Relaxed crystal structures

Ba4PdTaO8 (Cmmm), relaxed in r2SCAN:
{"group": "Cmmm", "cell": {"a": 5.856, "b": 13.178, "c": 5.847}, "sites": [["Ba", "4i", 0, 0.3546, 0], ["Ba", "4j", 0, 0.1434, 0.5], ["Pd", "2a", 0, 0, 0], ["Ta", "2c", 0.5, 0, 0.5], ["O", "4i", 0, 0.1561, 0], ["O", "4j", 0, 0.3468, 0.5], ["O", "8o", 0.2615, 0, 0.2614]]}

Zn3Mn2Ta4O16 (P1), relaxed in r2SCAN:
{"group": "P1", "cell": {"a": 5.129, "b": 5.846, "c": 9.924, "alpha": 75.03, "beta": 89.53, "gamma": 87.55}, "sites": [["Zn", "1a", 0, 0, 0], ["Zn", "1a", 0.0447, 0.4451, 0.1181], ["Zn", "1a", 0.5314, 0.1061, 0.1261], ["Mn", "1a", 0.0159, 0.2132, 0.5675], ["Mn", "1a", 0.5055, 0.9155, 0.5713], ["Ta", "1a", 0.0201, 0.8412, 0.3389], ["Ta", "1a", 0.5082, 0.2884, 0.8036], ["Ta", "1a", 0.5261, 0.5179, 0.3278], ["Ta", "1a", 0.9876, 0.6088, 0.8021], ["O", "1a", 0.1039, 0.7172, 0.9535], ["O", "1a", 0.1837, 0.2837, 0.9181], ["O", "1a", 0.184, 0.0058, 0.4606], ["O", "1a", 0.2002, 0.5323, 0.4341], ["O", "1a", 0.3195, 0.6003, 0.7014], ["O", "1a", 0.3353, 0.8343, 0.2207], ["O", "1a", 0.3376, 0.1224, 0.674], ["O", "1a", 0.3958, 0.3605, 0.2024], ["O", "1a", 0.6271, 0.028, 0.9495], ["O", "1a", 0.683, 0.485, 0.9068], ["O", "1a", 0.6843, 0.7724, 0.4363], ["O", "1a", 0.7105, 0.2638, 0.4538], ["O", "1a", 0.8156, 0.8762, 0.679], ["O", "1a", 0.842, 0.363, 0.6943], ["O", "1a", 0.8426, 0.6386, 0.2239], ["O", "1a", 0.909, 0.1137, 0.1819]]}
